Relaxed structures: R-3m MgAl2Se4(0001) on Pmc21 ScAlN2(110) [wurtzite (10-10)]

8 cells of MgAl2Se4(0001) on 3 of ScAlN2(110), with [10-10] along [1-10]; the film is strained by +1.1% and −4.5% in the plane and +1.3% along its normal. The learned potential PET-MAD placed the film on the substrate, for up to three pairs of terminations. DFT then relaxed up to 6 Å on each side of the interface, with the rest of the substrate held and the rest of the film rigid, and the same atoms of each slab alone.

The interface (74 Al, 16 Mg, 84 N, 42 Sc and 64 Se atoms), relaxed in r2SCAN+rVV10:
280
Lattice="0 6.7844 0 -14.8017 0 0 0 0 57.6" pbc="T T F"
Sc -12.286 4.677 6.882
Sc -7.352 4.677 6.882
Sc -2.418 4.677 6.882
N -10.398 1.122 6.999
N -5.464 1.122 6.999
N -0.53 1.122 6.999
N -10.305 4.73 7.041
N -5.371 4.73 7.041
N -0.437 4.73 7.041
Al -12.134 1.223 7.364
Al -7.2 1.223 7.364
Al -2.266 1.223 7.364
Al -14.766 6.357 7.848
N -12.867 6.409 7.815
Al -9.832 6.357 7.848
N -7.933 6.409 7.815
Al -4.899 6.357 7.848
N -2.999 6.409 7.815
Sc -9.878 2.88 7.872
Sc -4.944 2.88 7.872
Sc -0.011 2.88 7.872
N -12.638 2.896 7.976
N -7.704 2.896 7.976
N -2.77 2.896 7.976
Sc -12.347 6.293 9.842
Sc -7.413 6.293 9.842
Sc -2.479 6.293 9.842
N -10.195 6.376 9.811
N -5.261 6.376 9.811
N -0.327 6.376 9.811
N -10.365 2.754 9.9
N -5.431 2.754 9.9
N -0.497 2.754 9.9
Al -12.235 2.873 9.894
Al -7.301 2.873 9.894
Al -2.368 2.873 9.894
N -12.832 1.298 10.704
N -7.898 1.298 10.704
N -2.964 1.298 10.704
Al -14.724 1.21 10.774
Al -9.79 1.21 10.774
Al -4.856 1.21 10.774
Sc -9.878 4.517 10.817
Sc -4.944 4.517 10.817
Sc -0.01 4.517 10.817
N -12.644 4.477 10.861
N -7.71 4.477 10.861
N -2.776 4.477 10.861
Sc -12.338 1.184 12.702
N -10.176 1.225 12.678
Sc -7.404 1.184 12.702
N -5.242 1.225 12.678
Sc -2.47 1.184 12.702
N -0.308 1.225 12.678
Al -12.243 4.495 12.747
Al -7.309 4.495 12.747
Al -2.375 4.495 12.747
N -10.364 4.391 12.805
N -5.431 4.391 12.805
N -0.497 4.391 12.805
N -12.831 2.951 13.614
N -7.897 2.951 13.614
N -2.964 2.951 13.614
Al -14.71 2.847 13.673
Al -9.776 2.847 13.673
Al -4.842 2.847 13.673
N -12.643 6.117 13.741
N -7.709 6.117 13.741
N -2.775 6.117 13.741
Sc -9.871 6.158 13.718
Sc -4.937 6.158 13.718
Sc -0.003 6.158 13.718
Sc -12.338 2.81 15.598
Sc -7.404 2.81 15.598
Sc -2.47 2.81 15.598
N -10.176 2.852 15.575
N -5.242 2.852 15.575
N -0.308 2.852 15.575
Al -12.243 6.121 15.644
Al -7.309 6.121 15.644
Al -2.375 6.121 15.644
N -10.364 6.018 15.702
N -5.431 6.018 15.702
N -0.497 6.018 15.702
N -12.831 4.577 16.511
N -7.897 4.577 16.511
N -2.964 4.577 16.511
N -12.643 0.959 16.638
Sc -9.871 1 16.614
N -7.709 0.959 16.638
Sc -4.937 1 16.614
N -2.775 0.959 16.638
Sc -0.003 1 16.614
Al -14.71 4.473 16.569
Al -9.776 4.473 16.569
Al -4.842 4.473 16.569
Al -12.243 0.963 18.54
Al -7.309 0.963 18.54
Al -2.375 0.963 18.54
Sc -12.338 4.436 18.494
Sc -7.404 4.436 18.494
Sc -2.47 4.436 18.494
N -10.176 4.478 18.471
N -5.242 4.478 18.471
N -0.308 4.478 18.471
N -10.364 0.86 18.598
N -5.431 0.86 18.598
N -0.497 0.86 18.598
N -12.831 6.203 19.407
N -7.897 6.203 19.407
N -2.964 6.203 19.407
N -12.643 2.585 19.534
Sc -9.871 2.627 19.511
N -7.709 2.585 19.534
Sc -4.937 2.627 19.511
N -2.775 2.585 19.534
Sc -0.003 2.627 19.511
Al -14.71 6.1 19.465
Al -9.776 6.1 19.465
Al -4.842 6.1 19.465
N -5.254 6.116 21.349
Al -12.25 2.598 21.439
Al -7.32 2.598 21.438
Al -2.381 2.598 21.437
Sc -12.35 6.078 21.402
N -10.185 6.115 21.351
Sc -7.42 6.072 21.401
Sc -2.476 6.078 21.398
N -0.314 6.117 21.351
N -10.358 2.514 21.51
N -5.428 2.512 21.507
N -0.49 2.514 21.507
Al -14.701 0.938 22.32
Al -9.765 0.935 22.321
Al -4.837 0.934 22.318
N -12.831 1.057 22.31
N -7.893 1.053 22.308
N -2.966 1.056 22.304
N -12.658 4.214 22.403
N -7.743 4.21 22.398
N -2.791 4.216 22.394
Sc -9.891 4.306 22.392
Sc -4.938 4.305 22.372
Sc -0.01 4.306 22.384
N -10.178 0.904 24.231
N -5.242 0.905 24.241
N -0.332 0.913 24.226
Sc -12.34 0.92 24.332
Sc -7.403 0.92 24.33
Sc -2.493 0.916 24.328
Al -7.361 4.224 24.341
Al -2.422 4.229 24.347
Al -12.3 4.232 24.356
N -10.405 4.184 24.426
N -5.469 4.177 24.381
N -0.531 4.185 24.403
Al -14.614 2.578 24.849
Al -4.737 2.582 24.84
Al -9.673 2.575 24.852
N -2.914 5.847 25.144
N -12.798 5.862 25.128
N -7.83 5.853 25.136
N -12.874 2.682 25.219
N -7.933 2.683 25.213
N -2.999 2.689 25.21
Sc -14.765 5.937 25.343
Sc -4.888 5.891 25.345
Sc -9.797 5.921 25.359
Se -10.668 0.89 28.038
Se -3.309 0.944 28.045
Se -6.962 0.967 28.02
Se -12.532 4.329 28.037
Se -1.411 4.337 28.042
Se -14.416 0.873 28.062
Se -8.873 4.373 28.06
Se -5.141 4.378 28.071
Al -12.539 2.109 29.067
Al -8.826 2.117 29.093
Al -5.136 2.096 29.148
Al -1.454 2.099 29.114
Al -3.26 5.526 29.134
Al -7.01 5.551 29.13
Al -14.367 5.431 29.194
Al -10.721 5.454 29.204
Se -12.541 2.214 31.362
Se -8.839 2.235 31.381
Se -5.141 2.25 31.421
Se -1.441 2.233 31.396
Se -6.994 5.629 31.414
Se -3.285 5.621 31.417
Se -14.389 5.625 31.457
Se -10.694 5.634 31.467
Mg -14.391 1.059 32.873
Mg -10.691 1.059 32.873
Mg -6.99 1.059 32.873
Mg -3.29 1.059 32.873
Mg -12.541 4.452 32.873
Mg -8.841 4.452 32.873
Mg -5.14 4.452 32.873
Mg -1.44 4.452 32.873
Se -14.391 3.275 34.33
Se -10.691 3.275 34.33
Se -6.991 3.275 34.33
Se -3.29 3.275 34.33
Se -12.541 6.667 34.33
Se -8.841 6.667 34.33
Se -5.14 6.667 34.33
Se -1.44 6.667 34.33
Al -14.391 3.342 36.612
Al -10.69 3.342 36.612
Al -6.99 3.342 36.612
Al -3.289 3.342 36.612
Al -12.54 6.734 36.612
Al -8.84 6.734 36.612
Al -5.14 6.734 36.612
Al -1.439 6.734 36.612
Se -14.391 1.11 37.694
Se -10.691 1.11 37.694
Se -6.99 1.11 37.694
Se -3.29 1.11 37.694
Se -12.541 4.503 37.694
Se -8.84 4.503 37.694
Se -5.14 4.503 37.694
Se -1.44 4.503 37.694
Se -14.39 3.269 41.07
Se -10.69 3.269 41.07
Se -6.989 3.269 41.07
Se -3.289 3.269 41.07
Se -12.54 6.661 41.07
Se -8.839 6.661 41.07
Se -5.139 6.661 41.07
Se -1.439 6.661 41.07
Al -14.39 1.038 42.153
Al -10.69 1.038 42.153
Al -6.989 1.038 42.153
Al -3.289 1.038 42.153
Al -12.54 4.43 42.153
Al -8.84 4.43 42.153
Al -5.139 4.43 42.153
Al -1.439 4.43 42.153
Se -14.391 1.105 44.435
Se -10.691 1.105 44.435
Se -6.99 1.105 44.435
Se -3.29 1.105 44.435
Se -12.541 4.497 44.435
Se -8.841 4.497 44.435
Se -5.14 4.497 44.435
Se -1.44 4.497 44.435
Mg -14.391 3.321 45.892
Mg -10.691 3.321 45.892
Mg -6.99 3.321 45.892
Mg -3.29 3.321 45.892
Mg -12.541 6.713 45.892
Mg -8.841 6.713 45.892
Mg -5.14 6.713 45.892
Mg -1.44 6.713 45.892
Se -12.54 2.149 47.347
Se -8.84 2.149 47.347
Se -5.139 2.149 47.347
Se -1.439 2.149 47.347
Se -14.391 5.541 47.347
Se -10.69 5.541 47.347
Se -6.99 5.541 47.347
Se -3.289 5.541 47.347
Al -12.535 2.306 49.624
Al -8.835 2.306 49.624
Al -5.134 2.306 49.624
Al -1.434 2.306 49.624
Al -14.385 5.699 49.624
Al -10.685 5.699 49.624
Al -6.984 5.699 49.624
Al -3.284 5.699 49.624
Se -12.535 0.074 50.711
Se -8.834 0.074 50.711
Se -5.134 0.074 50.711
Se -1.433 0.074 50.711
Se -14.385 3.467 50.711
Se -10.684 3.467 50.711
Se -6.984 3.467 50.711
Se -3.284 3.467 50.711

The strained slab of R-3m MgAl2Se4(0001) alone (32 Al, 16 Mg and 64 Se atoms), relaxed in r2SCAN+rVV10:
112
Lattice="0 6.7844 0 -14.8017 0 0 0 0 35.84" pbc="T T F"
Se -14.387 0.929 6.595
Se -10.688 0.931 6.593
Se -6.987 0.93 6.594
Se -3.289 0.93 6.594
Se -12.537 4.323 6.594
Se -8.838 4.323 6.593
Se -5.137 4.322 6.593
Se -1.437 4.321 6.593
Al -12.538 2.093 7.681
Al -8.838 2.092 7.681
Al -5.138 2.092 7.681
Al -1.437 2.091 7.68
Al -14.389 5.482 7.68
Al -10.688 5.484 7.68
Al -6.988 5.484 7.681
Al -3.287 5.484 7.68
Se -12.545 2.25 9.957
Se -1.443 2.25 9.957
Se -8.845 2.25 9.957
Se -5.144 2.25 9.957
Se -14.395 5.642 9.956
Se -10.695 5.642 9.956
Se -6.994 5.642 9.957
Se -3.294 5.642 9.956
Mg -14.396 1.079 11.41
Mg -10.695 1.079 11.41
Mg -6.995 1.079 11.41
Mg -3.295 1.079 11.41
Mg -12.546 4.471 11.41
Mg -8.845 4.471 11.41
Mg -5.145 4.471 11.41
Mg -1.444 4.471 11.41
Se -14.396 3.294 12.867
Se -10.695 3.294 12.867
Se -6.995 3.294 12.867
Se -3.295 3.294 12.867
Se -12.546 6.686 12.867
Se -8.845 6.686 12.867
Se -5.145 6.686 12.867
Se -1.444 6.686 12.867
Al -14.395 3.361 15.149
Al -10.695 3.361 15.149
Al -6.994 3.361 15.149
Al -3.294 3.361 15.149
Al -12.545 6.753 15.149
Al -8.844 6.753 15.149
Al -5.144 6.753 15.149
Al -1.444 6.753 15.149
Se -14.395 1.129 16.23
Se -10.695 1.129 16.23
Se -6.995 1.129 16.23
Se -3.294 1.129 16.23
Se -12.545 4.522 16.23
Se -8.845 4.522 16.23
Se -5.144 4.522 16.23
Se -1.444 4.522 16.23
Se -14.395 3.288 19.606
Se -10.694 3.288 19.606
Se -6.994 3.288 19.606
Se -3.293 3.288 19.606
Se -12.544 6.681 19.606
Se -8.844 6.681 19.606
Se -5.144 6.681 19.606
Se -1.443 6.681 19.606
Al -14.395 1.057 20.689
Al -10.694 1.057 20.689
Al -6.994 1.057 20.689
Al -3.293 1.057 20.689
Al -12.544 4.449 20.689
Al -8.844 4.449 20.689
Al -5.144 4.449 20.689
Al -1.443 4.449 20.689
Se -14.396 1.124 22.972
Se -10.695 1.124 22.972
Se -6.995 1.124 22.972
Se -3.295 1.124 22.972
Se -12.546 4.516 22.972
Se -8.845 4.516 22.972
Se -5.145 4.516 22.972
Se -1.444 4.516 22.972
Mg -14.396 3.34 24.428
Mg -10.695 3.34 24.428
Mg -6.995 3.34 24.428
Mg -3.295 3.34 24.428
Mg -12.546 6.732 24.428
Mg -8.845 6.732 24.428
Mg -5.145 6.732 24.428
Mg -1.444 6.732 24.428
Se -12.545 2.168 25.883
Se -8.844 2.168 25.883
Se -5.144 2.168 25.883
Se -1.443 2.168 25.883
Se -14.395 5.561 25.883
Se -10.694 5.561 25.883
Se -6.994 5.561 25.883
Se -3.294 5.561 25.883
Al -12.54 2.326 28.161
Al -8.839 2.326 28.161
Al -5.139 2.326 28.161
Al -1.438 2.326 28.161
Al -14.39 5.718 28.161
Al -10.689 5.718 28.161
Al -6.989 5.718 28.161
Al -3.288 5.718 28.161
Se -12.539 0.094 29.247
Se -8.839 0.094 29.247
Se -5.138 0.094 29.247
Se -1.438 0.094 29.247
Se -14.389 3.486 29.247
Se -10.689 3.486 29.247
Se -6.989 3.486 29.247
Se -3.288 3.486 29.247
